Relaxed structures: F-43m AlSb(110) on R3m GeTe(11-20)

1 cell of AlSb(110) on 1 of GeTe(11-20), with [1-10] along [1-10-1]; the film is strained by +0.7% and −4.2% in the plane and +1.5% along its normal. The learned potential PET-MAD placed the film on the substrate, for up to three pairs of terminations. DFT then relaxed up to 6 Å on each side of the interface, with the rest of the substrate held and the rest of the film rigid, and the same atoms of each slab alone.

The strained slab of F-43m AlSb(110) alone (11 Al and 11 Sb atoms), relaxed in r2SCAN+rVV10:
22
Lattice="4.3195 0 0 0.281 6.0019 0 0 0 35.84" pbc="T T F"
Sb 1.654 5.575 6.579
Al 3.8 4.31 7.392
Al 1.509 0.788 8.97
Sb 3.693 2.333 9.119
Al 3.823 3.837 11.316
Sb 1.686 5.374 11.255
Al 1.514 0.817 13.496
Sb 3.702 2.343 13.496
Al 3.815 3.818 15.708
Sb 1.683 5.344 15.707
Al 1.514 0.817 17.92
Sb 3.702 2.343 17.919
Al 3.815 3.818 20.131
Sb 1.683 5.344 20.131
Al 1.514 0.817 22.343
Sb 3.702 2.343 22.343
Al 3.821 3.84 24.524
Sb 1.685 5.373 24.578
Sb 3.703 2.332 26.708
Al 1.518 0.786 26.867
Al 3.797 4.32 28.423
Sb 1.651 5.567 29.246
